Relaxed structures: P-31m Li2ZrF6(10-10) on P212121 GeF2(011)

2 cells of Li2ZrF6(10-10) on 1 of GeF2(011), with [0001] along [100]; the film is strained by −3.8% and −4.3% in the plane and +4.0% along its normal. The learned potential PET-MAD placed the film on the substrate, for up to three pairs of terminations. DFT then relaxed up to 6 Å on each side of the interface, with the rest of the substrate held and the rest of the film rigid, and the same atoms of each slab alone.

The interface (100 F, 20 Ge, 20 Li and 10 Zr atoms), relaxed in r2SCAN+rVV10:
150
Lattice="4.4102 0 0 0 9.4416 0 0 0 56" pbc="T T F"
Ge 1.313 5.535 6.619
F 0.352 3.98 6.655
F 1.909 8.499 6.827
F 0.213 1.136 7.151
Ge 3.218 2.316 7.516
F 4.376 6.393 7.543
Ge 1.007 8.966 8.276
F 2.07 5.08 8.428
F 2.417 0.841 8.69
F 4.08 2.845 9.108
F 2.612 7.481 9.403
Ge 3.391 5.87 9.647
Ge 1.103 2.68 10.757
F 0.314 1.006 11.034
F 1.893 5.616 11.196
F 0.178 7.766 11.547
F 4.232 3.471 11.82
Ge 3.283 9.053 11.858
F 2.027 2.182 12.896
Ge 1.078 6.041 12.858
F 2.383 7.328 13.169
F 4.098 0.055 13.514
F 2.517 4.692 13.645
Ge 3.332 3.003 13.935
Ge 1.127 9.347 15.068
F 0.312 7.657 15.359
F 1.893 2.853 15.489
F 0.178 5.021 15.835
F 4.232 0.726 16.107
Ge 3.283 6.309 16.146
Ge 1.078 3.296 17.145
F 2.027 8.879 17.183
F 2.383 4.584 17.456
F 4.098 6.752 17.801
F 2.517 1.948 17.932
Ge 3.332 0.259 18.222
Ge 1.127 6.602 19.355
F 0.312 4.913 19.646
F 1.893 0.109 19.776
F 0.178 2.277 20.122
Ge 3.283 3.565 20.433
F 4.232 7.424 20.394
Ge 1.078 0.552 21.432
F 2.027 6.135 21.471
F 2.383 1.786 21.776
F 4.075 3.995 22.049
F 2.501 8.574 22.255
Ge 3.361 6.923 22.464
Ge 1.265 3.838 23.681
F 0.397 2.256 24.076
F 1.948 6.762 24.265
F 4.356 4.79 24.697
F 0.457 8.895 24.788
Ge 3.315 0.625 24.962
F 2.171 3.504 25.614
Ge 1.186 7.304 25.871
F 2.63 8.452 26.104
F 3.879 1.223 26.579
Ge 3.763 3.954 26.556
F 2.989 5.595 26.938
Li 3.719 1.339 28.566
F 2.59 3.002 28.557
F 0.507 4.772 28.709
Li 3.672 6.205 28.723
F 2.593 7.684 28.699
F 0.466 9.323 28.666
F 0.326 2.221 30.026
F 2.692 0.741 30.098
Zr 1.548 3.795 30.127
F 2.728 5.403 30.161
F 0.34 6.938 30.174
Zr 1.534 8.538 30.152
Li 3.742 1.452 31.612
F 2.679 3.019 31.598
F 0.412 4.569 31.596
F 2.672 7.76 31.636
F 0.396 9.348 31.619
Li 3.746 6.173 31.65
F 2.674 0.677 33.101
F 0.415 2.24 33.096
Li 3.75 3.809 33.088
F 2.673 5.381 33.105
F 0.409 6.956 33.105
Li 3.748 8.541 33.082
Zr 1.543 1.454 34.577
F 2.712 3.074 34.576
F 0.373 4.556 34.578
Zr 1.543 6.175 34.577
F 2.712 7.795 34.576
F 0.373 9.277 34.578
F 0.402 2.228 36.049
F 0.402 6.949 36.049
F 2.679 0.678 36.051
Li 3.747 3.814 36.062
F 2.679 5.399 36.051
Li 3.747 8.534 36.062
Li 3.747 1.453 37.513
F 2.679 3.038 37.52
F 0.402 4.587 37.522
Li 3.747 6.174 37.513
F 2.679 7.759 37.52
F 0.402 9.307 37.522
F 2.712 0.714 38.995
F 0.373 2.196 38.996
Zr 1.543 3.815 38.995
F 2.712 5.435 38.995
F 0.373 6.916 38.996
Zr 1.543 8.536 38.995
Li 3.747 1.453 40.48
F 2.679 3.039 40.469
F 0.402 4.588 40.467
Li 3.747 6.174 40.48
F 2.679 7.76 40.469
F 0.402 9.309 40.467
F 2.679 0.678 41.939
F 0.402 2.226 41.94
Li 3.747 3.814 41.931
F 2.679 5.399 41.939
F 0.402 6.947 41.94
Li 3.747 8.534 41.931
Zr 1.543 1.454 43.413
F 2.712 3.074 43.413
F 0.373 4.556 43.414
Zr 1.543 6.175 43.413
F 2.712 7.795 43.413
F 0.373 9.277 43.414
F 2.676 0.671 44.889
F 0.407 2.236 44.887
Li 3.747 3.813 44.912
F 2.676 5.392 44.889
F 0.407 6.957 44.887
Li 3.747 8.534 44.912
Li 3.746 1.452 46.327
Li 3.746 6.173 46.327
F 2.672 3.039 46.397
F 0.408 4.588 46.404
F 2.672 7.76 46.397
F 0.408 9.309 46.404
F 2.725 0.701 47.836
F 0.354 2.209 47.836
F 2.725 5.422 47.836
F 0.354 6.93 47.836
Zr 1.544 3.812 47.887
Zr 1.544 8.533 47.887
Li 3.749 1.455 49.186
Li 3.749 6.175 49.186
F 2.595 2.91 49.345
F 0.483 4.713 49.34
F 2.595 7.63 49.345
F 0.483 9.434 49.34

The strained slab of P-31m Li2ZrF6(10-10) alone (60 F, 20 Li and 10 Zr atoms), relaxed in r2SCAN+rVV10:
90
Lattice="4.4102 0 0 0 9.4416 0 0 0 34.56" pbc="T T F"
F 2.606 2.927 6.94
F 0.481 4.709 6.94
F 2.606 7.648 6.94
F 0.481 9.43 6.94
Li 3.75 1.458 7.085
Li 3.75 6.179 7.085
F 2.727 0.707 8.44
F 0.361 2.209 8.44
Zr 1.544 3.818 8.392
F 2.727 5.428 8.44
F 0.361 6.93 8.44
Zr 1.544 8.539 8.392
Li 3.749 1.458 9.946
F 2.674 3.04 9.881
F 0.415 4.597 9.881
Li 3.749 6.179 9.946
F 2.674 7.761 9.881
F 0.415 9.318 9.881
F 2.679 0.674 11.39
F 0.41 2.242 11.39
Li 3.75 3.818 11.357
F 2.679 5.395 11.39
F 0.41 6.963 11.39
Li 3.75 8.539 11.357
Zr 1.545 1.458 12.861
F 2.714 3.078 12.86
F 0.375 4.559 12.861
Zr 1.545 6.179 12.861
F 2.714 7.799 12.86
F 0.375 9.28 12.861
F 2.681 0.682 14.335
F 0.404 2.232 14.332
Li 3.749 3.817 14.346
F 2.681 5.403 14.335
F 0.404 6.952 14.332
Li 3.749 8.538 14.346
Li 3.749 1.457 15.796
F 2.681 3.042 15.804
F 0.404 4.59 15.805
Li 3.749 6.178 15.796
F 2.681 7.763 15.804
F 0.404 9.311 15.805
F 2.714 0.718 17.278
F 0.375 2.199 17.279
Zr 1.545 3.818 17.279
F 2.714 5.438 17.278
F 0.375 6.92 17.279
Zr 1.545 8.539 17.279
Li 3.749 1.457 18.764
F 2.681 3.042 18.753
F 0.404 4.592 18.751
Li 3.749 6.178 18.764
F 2.681 7.763 18.753
F 0.404 9.313 18.751
F 2.681 0.681 20.222
F 0.404 2.23 20.223
Li 3.749 3.817 20.215
F 2.681 5.402 20.222
F 0.404 6.951 20.223
Li 3.749 8.538 20.215
Zr 1.545 1.458 21.697
F 2.714 3.078 21.696
F 0.375 4.559 21.698
Zr 1.545 6.179 21.697
F 2.714 7.799 21.696
F 0.375 9.28 21.698
F 2.678 0.675 23.172
F 0.409 2.24 23.171
Li 3.749 3.817 23.195
F 2.678 5.396 23.172
F 0.409 6.961 23.171
Li 3.749 8.537 23.195
Li 3.748 1.456 24.611
Li 3.748 6.177 24.611
F 2.675 3.043 24.681
F 0.41 4.592 24.687
F 2.675 7.764 24.681
F 0.41 9.312 24.687
F 2.727 0.705 26.12
F 0.356 2.213 26.12
F 2.727 5.425 26.12
F 0.356 6.934 26.12
Zr 1.546 3.816 26.17
Zr 1.546 8.536 26.17
Li 3.751 1.458 27.47
Li 3.751 6.179 27.47
F 2.597 2.913 27.628
F 0.485 4.716 27.623
F 2.597 7.634 27.628
F 0.485 9.437 27.623
